Relaxed structures: Hg0.125Zn0.5Cd0.375S/Zn0.5Cd0.5S on MgS(001)

Each layer is strained to the substrate's lattice, and an alloy is one quasirandom cell.

Bulk Hg0.125Zn0.5Cd0.375S, strained in its (001) plane (6 Cd, 2 Hg, 16 S and 8 Zn atoms), relaxed in r2SCAN+rVV10:
32
Lattice="7.9861 0 0 0 7.9861 0 0 0 11.1405" pbc="T T T"
Zn 0.037 4.025 0.774
Zn 3.957 4.026 0.776
Hg 0.05 7.933 0.758
Zn 3.957 7.95 0.773
S 5.991 4.12 1.963
S 1.996 3.994 2.088
S 5.861 7.873 2.1
S 2.137 0.001 2.226
Zn 2.025 2.037 3.41
Cd 5.95 2.046 3.417
Zn 2.025 5.952 3.403
Zn 5.959 5.954 3.4
S 0 5.985 4.594
S 0.121 1.996 4.732
S 3.991 5.842 4.709
S 3.86 2.129 4.849
Cd 0.053 4.04 6.213
Zn 3.957 4.032 6.192
Cd 0.055 7.933 6.195
Hg 3.945 7.928 6.164
S 5.869 4 7.514
S 6.003 0.001 7.67
S 2.135 4.132 7.659
S 1.989 7.869 7.817
Cd 2.047 2.053 9.109
Cd 5.931 2.051 9.119
Cd 5.93 5.943 9.138
Zn 2.039 5.953 9.133
S 0.114 5.834 10.446
S 7.983 2.132 10.579
S 3.862 5.987 10.6
S 3.988 1.997 10.729

A superlattice of the two layers (19 Cd, 3 Hg, 48 S and 26 Zn atoms), relaxed in r2SCAN:
96
Lattice="7.9861 0 0 0 7.9861 0 0 0 33.3847" pbc="T T T"
Zn 3.954 0.002 0.702
Zn 0.036 3.988 0.705
Zn 3.956 3.994 0.655
Hg 0.041 0.017 0.766
S 5.977 4.085 1.894
S 2.01 3.962 2.019
S 5.837 7.888 2.069
S 2.153 0.016 2.19
Zn 2.028 5.938 3.337
Zn 5.953 5.936 3.331
Zn 2.03 2.037 3.396
Cd 5.943 2.05 3.41
S 7.985 5.978 4.544
S 0.121 1.994 4.716
S 3.989 5.831 4.669
S 3.857 2.125 4.845
Hg 3.95 7.907 6.146
Cd 0.049 4.045 6.194
Zn 3.956 4.034 6.18
Cd 0.052 7.92 6.178
S 5.866 4.006 7.508
S 2.132 4.132 7.649
S 6.001 0.006 7.672
S 1.991 7.871 7.815
Cd 2.051 2.059 9.124
Cd 5.917 2.062 9.133
Cd 5.916 5.946 9.144
Zn 2.043 5.951 9.134
S 0.111 5.822 10.442
S 7.979 2.163 10.59
S 3.856 5.98 10.628
S 3.983 2.022 10.772
Hg 0.047 7.937 11.857
Zn 3.947 7.952 11.939
Zn 0.035 4.045 11.957
Zn 3.95 4.046 12.003
S 6.01 4.147 13.195
S 5.88 7.864 13.234
S 1.965 4.024 13.322
S 2.1 0.004 13.366
Zn 1.99 2.018 14.59
Cd 6.003 2.016 14.575
Zn 1.989 6.008 14.634
Zn 5.999 6.007 14.626
S 3.875 2.031 15.936
S 3.996 5.971 15.881
S 0 6.106 15.936
S 0.124 1.901 15.988
Zn 0.043 0.006 17.371
Cd 0.044 4.012 17.388
Cd 3.95 7.983 17.424
Cd 3.949 4.013 17.474
S 6.124 0.098 18.741
S 6.012 3.889 18.908
S 1.86 7.956 18.876
S 1.973 4.008 19.036
Zn 1.958 1.948 20.193
Zn 6.038 1.944 20.186
Zn 1.957 6.026 20.248
Cd 6.044 6.038 20.243
S 3.996 1.859 21.396
S 0.005 1.978 21.531
S 3.877 6.095 21.559
S 0.13 5.976 21.694
Zn 0.034 0.031 22.867
Zn 3.958 0.034 22.862
Zn 0.037 3.927 22.879
Cd 3.949 3.924 22.879
S 5.992 -0.001 24.062
S 1.992 0.118 24.189
S 6.112 3.984 24.205
S 1.865 3.861 24.338
Zn 1.953 1.936 25.665
Cd 6.056 1.939 25.689
Cd 1.943 6.034 25.663
Cd 6.056 6.039 25.678
S 3.876 1.962 26.979
S 3.997 6.006 27.13
S 0.139 1.847 27.162
S 0.01 6.118 27.313
Cd 3.944 3.933 28.547
Cd 3.949 0.046 28.636
Cd 0.049 3.936 28.612
Zn 0.047 0.04 28.671
S 6.094 0.145 30.003
S 5.962 3.858 30.049
S 1.898 0.018 30.14
S 2.03 3.982 30.185
Zn 5.978 1.998 31.439
Zn 1.999 5.997 31.402
Cd 5.974 6.004 31.385
Zn 2.004 1.999 31.454
S 7.981 2.108 32.695
S 0.113 5.881 32.745
S 3.992 1.973 32.76
S 3.869 6.014 32.803
